Relaxed structures from a DFT study of Zr(NEt2)4 adsorbed on α-cristobalite SiO2(101) with 4.9 single silanols per nm²

They can include metastable forms and reference structures, such as a clean host or a free molecule. Learned potentials proposed many of the starting structures, and made any amorphous part.

A slab (C16H56N4O64Si32Zr), relaxed in r2SCAN+rVV10 with the first 40 atoms held:
173
Lattice="12.8567 0 0 -2.0524 12.6918 0 0 0 32" pbc="T T F"
H 7.08 2.814 5
H 3.353 5.987 5
H -0.375 9.16 5
H 8.755 12.333 5
H 1.73 0.184 5.474
H 10.859 3.357 5.474
H 7.132 6.53 5.474
H 3.405 9.703 5.474
O 5.86 1.102 6.332
O 2.133 4.275 6.332
O 11.262 7.448 6.332
O 7.535 10.621 6.332
Si 6.589 2.542 6.355
Si 2.862 5.715 6.355
Si -0.866 8.888 6.355
Si 8.264 12.061 6.355
Si 2.254 0.294 6.843
O 9.267 0.518 6.773
Si 11.383 3.467 6.843
O 5.539 3.691 6.773
Si 7.656 6.64 6.843
O 1.812 6.864 6.773
Si 3.929 9.813 6.843
O 10.941 10.037 6.773
O 0 2.816 6.898
O 9.129 5.989 6.898
O 5.402 9.162 6.898
O 1.675 12.335 6.898
Si 5.232 0.017 7.345
O 2.383 1.84 7.29
Si 1.505 3.19 7.345
O 11.512 5.013 7.29
Si 10.634 6.363 7.345
O 7.785 8.186 7.29
Si 6.907 9.536 7.345
O 4.058 11.358 7.29
O 7.806 2.577 7.414
O 4.078 5.75 7.414
O 0.351 8.923 7.414
O 9.48 12.096 7.414
Si 9.107 1.721 7.848
Si 10.776 11.238 7.847
O 10.406 2.68 7.863
Si 5.375 4.886 7.854
O 6.678 5.845 7.866
Si 1.653 8.072 7.868
O 2.963 9.011 7.86
O -0.778 12.192 7.865
O 5.318 0.674 8.804
O 1.514 3.82 8.831
O 10.675 6.987 8.829
O 6.877 10.152 8.843
O 5.174 4.283 9.342
O 10.517 10.659 9.332
O 8.94 1.152 9.35
O 1.474 7.589 9.406
O 1.787 11.629 10.085
Si 4.583 0.367 10.204
O 9.111 5.371 10.213
Si 9.955 6.754 10.242
O -0.01 2.199 10.251
Si 0.84 3.58 10.271
O 5.45 8.516 10.335
Si 6.225 9.943 10.305
O 3.528 1.577 10.441
O 8.959 7.988 10.536
O -0.126 4.831 10.612
O 5.241 11.156 10.69
Si 11.051 10.872 10.845
Si 9.362 1.399 10.891
Si 5.582 4.468 10.896
Si 1.872 7.836 10.967
O -0.333 10.275 10.999
O 10.816 0.784 11.224
O 9.487 2.976 11.241
O 7.078 3.927 11.19
O -1.728 12.44 11.224
O 5.633 6.035 11.271
O 3.327 7.198 11.278
O 5.705 0.435 11.367
Si 12.379 1.133 11.388
O 1.992 3.519 11.405
Si 8.624 4.33 11.361
O 11.073 6.735 11.411
Si 4.9 7.462 11.443
O 1.976 9.372 11.436
O 7.426 9.951 11.401
Si 1.172 10.806 11.376
Si 3.296 2.587 11.681
Si 8.754 9.087 11.701
O 8.276 0.671 11.825
O 4.558 3.612 11.822
Si -0.411 5.942 11.753
O 10.022 10.077 11.829
Si 4.981 12.31 11.813
O 0.794 7.007 11.864
O 1.273 11.736 12.645
O 8.878 5.032 12.824
H 3.103 0.692 12.852
O -0.173 1.774 12.863
O 5.256 8.033 12.937
O 2.984 1.685 12.997
H 0.765 1.734 13.111
H 9.802 5.008 13.116
H 6.206 8.02 13.121
O 8.439 8.303 13.108
O -0.732 5.194 13.172
H 8.754 7.39 13.153
H 7.955 11.425 13.225
H -0.376 4.304 13.276
O 4.81 11.698 13.278
H 6.337 2.308 13.482
H 2.118 11.576 13.997
H 5.28 1.085 14.133
H 6.184 10.162 14.15
H 9.333 0.05 14.157
C 7.983 11.907 14.202
H -0.306 11.518 14.334
H 8.985 12.314 14.345
C 5.962 1.908 14.435
H 1.672 9.471 14.369
H 3.4 9.608 14.439
H 4.205 3.152 14.606
H 8.382 2.899 14.783
C 2.484 9.865 14.988
N 2.391 11.352 15.004
N 6.279 10.384 15.141
N 7.049 1.36 15.241
C 5.123 2.96 15.157
H 5.669 3.9 15.247
H 7.621 7.896 15.29
H 5.191 8.627 15.304
H 8.377 10.106 15.286
C 7.655 10.925 15.31
Zr 4.577 12.078 15.268
C -0.117 11.326 15.389
H -0.2 10.252 15.563
H 3.306 0.264 15.674
C 8.006 2.361 15.668
H 9.834 1.198 15.843
C 1.246 11.868 15.801
C 5.943 9.141 15.903
H -0.888 11.817 15.987
H 4.861 2.62 16.164
C 7.088 8.184 16.194
H 7.498 3.121 16.281
H 2.714 8.168 16.278
H 7.722 11.405 16.288
C 2.471 9.228 16.364
C 9.175 1.805 16.462
H 6.672 7.284 16.649
H 1.491 9.305 16.835
H 5.467 9.434 16.834
H 9.769 2.627 16.865
H 7.808 8.606 16.897
H 1.428 11.662 16.857
H 5.27 0.277 16.997
H 3.205 9.694 17.026
H 8.829 1.192 17.295
N 4.921 11.796 17.322
C 3.812 12.582 17.848
H 6.635 10.774 17.879
H 6.877 1.783 18.153
C 5.823 11.327 18.352
H 3.1 11.947 18.396
C 6.226 1.103 18.701
H 6.307 12.177 18.86
H 5.319 1.644 18.978
H 4.697 9.566 18.958
C 5.179 10.435 19.413
H 6.728 0.807 19.623
H 4.421 10.971 19.988
H 5.934 10.078 20.115

The free adsorbate (C16H40N4Zr), relaxed in r2SCAN+rVV10:
61
C16H40N4Zr
Zr 0.09 0.086 -0.161
C -0.676 1.783 3.608
C 0.37 1.029 2.791
N -0.174 0.023 1.893
C -0.959 -1.017 2.541
C -0.172 -1.871 3.531
H -1.447 2.202 2.958
H -1.166 1.134 4.335
H -0.21 2.602 4.161
H 0.934 1.746 2.183
H 1.107 0.59 3.481
H -1.837 -0.591 3.051
H -1.367 -1.669 1.761
H 0.696 -2.321 3.042
H 0.185 -1.283 4.378
H -0.798 -2.673 3.928
C -4.002 -0.287 -1.032
C -2.662 -0.156 -1.752
N -1.553 -0.785 -1.057
C -1.649 -2.228 -0.896
C -1.778 -3.011 -2.2
H -4.779 0.267 -1.562
H -3.928 0.105 -0.015
H -4.325 -1.328 -0.967
H -2.762 -0.553 -2.773
H -2.422 0.905 -1.87
H -2.483 -2.506 -0.231
H -0.739 -2.568 -0.376
H -0.979 -2.744 -2.895
H -2.732 -2.813 -2.69
H -1.722 -4.084 -2.007
C -0.716 3.955 0.597
C -0.979 2.744 -0.296
N 0.215 2.053 -0.766
C 1.088 2.891 -1.56
C 2.133 2.09 -2.314
H -0.076 3.686 1.439
H -0.228 4.755 0.04
H -1.654 4.35 0.991
H -1.596 3.065 -1.153
H -1.602 2.027 0.267
H 1.595 3.64 -0.933
H 0.482 3.465 -2.282
H 1.659 1.386 -3.002
H 2.778 2.753 -2.893
H 2.755 1.513 -1.627
C 3.223 -0.294 1.194
C 3.091 -1.116 -0.075
N 1.811 -0.923 -0.726
C 1.784 -1.47 -2.076
C 1.931 -2.988 -2.157
H 3.088 0.772 0.984
H 4.209 -0.427 1.641
H 2.47 -0.59 1.927
H 3.896 -0.834 -0.776
H 3.265 -2.175 0.17
H 2.579 -1.004 -2.682
H 0.835 -1.182 -2.549
H 1.818 -3.33 -3.188
H 1.173 -3.484 -1.547
H 2.911 -3.313 -1.807
